Relaxed point defects in LuTiTaO6 (Pna21)

Each is one defect in a periodic cell, named by the atoms that it adds and removes. Nearby atoms may have rearranged, and its site needn't be the most stable one. Unless it was free, the lattice is the bulk crystal's, which may come from another functional.

One O vacancy (Lu8O47Ta8Ti8), relaxed in r2SCAN:
71
Lattice="0 5.1104 -7.3279 0 0 -14.6558 -10.9802 0 0" pbc="T T T"
O -9.421 4.833 -20.157
Lu -4.982 4.924 -20.157
O -1.237 4.235 -20.134
Ti -7.025 2.786 -18.385
Ti -1.567 4.895 -18.354
O -5.165 3.833 -17.984
O -10.678 3.91 -17.984
O -2.236 3.127 -17.796
O -7.728 4.53 -17.809
O -4.226 1.635 -16.468
O -7.06 2.232 -16.502
Lu -0.489 2.359 -16.5
O -2.313 3.174 -15.173
O -7.804 4.579 -15.173
O -5.221 3.82 -14.991
O -10.701 3.929 -15.002
Ti -9.427 0.23 -14.719
Ti -3.943 2.4 -14.726
Ta -7.067 2.799 -14.612
Ta -1.583 4.944 -14.608
O -5.792 1.344 -14.319
O -0.302 1.305 -14.321
O -8.718 2.005 -14.159
O -3.235 0.637 -14.149
Lu -10.435 2.839 -12.866
O -9.393 4.805 -12.852
O -3.908 2.941 -12.84
O -6.755 3.53 -12.811
O -1.246 4.197 -12.824
Lu -4.991 4.919 -12.834
O -3.182 0.616 -11.509
O -8.704 2.014 -11.499
O -5.762 1.357 -11.324
Ti -7.038 2.775 -11.065
Ti -1.531 4.94 -11.064
Ta -9.386 0.232 -10.922
Ta -3.885 2.376 -10.944
O -5.187 3.825 -10.665
O -10.667 3.863 -10.684
O -2.228 3.163 -10.487
O -7.742 4.548 -10.485
Lu -5.977 0.258 -9.176
O -1.559 0.419 -9.185
O -9.737 1.009 -9.165
O -7.067 2.241 -9.176
O -4.223 1.651 -9.145
Lu -0.497 2.402 -9.128
O -2.31 3.177 -7.82
O -7.794 4.573 -7.833
O -5.215 3.817 -7.658
O -10.702 3.925 -7.644
Ti -9.434 0.244 -7.408
Ti -3.942 2.4 -7.394
Ta -7.071 2.796 -7.273
Ta -1.584 4.956 -7.259
O -5.79 1.34 -6.997
O -0.302 1.295 -6.99
O -3.228 0.628 -6.824
O -8.724 2.007 -6.823
Lu -10.474 2.817 -5.501
O -3.902 2.932 -5.506
O -6.744 3.534 -5.483
O -3.169 0.584 -4.175
O -8.669 2.012 -4.172
O -0.261 1.254 -3.999
O -5.743 1.35 -3.995
Ta -9.386 0.238 -3.613
Ta -3.903 2.358 -3.61
Lu -5.985 0.244 -1.847
O -1.554 0.361 -1.845
O -9.717 0.965 -1.823
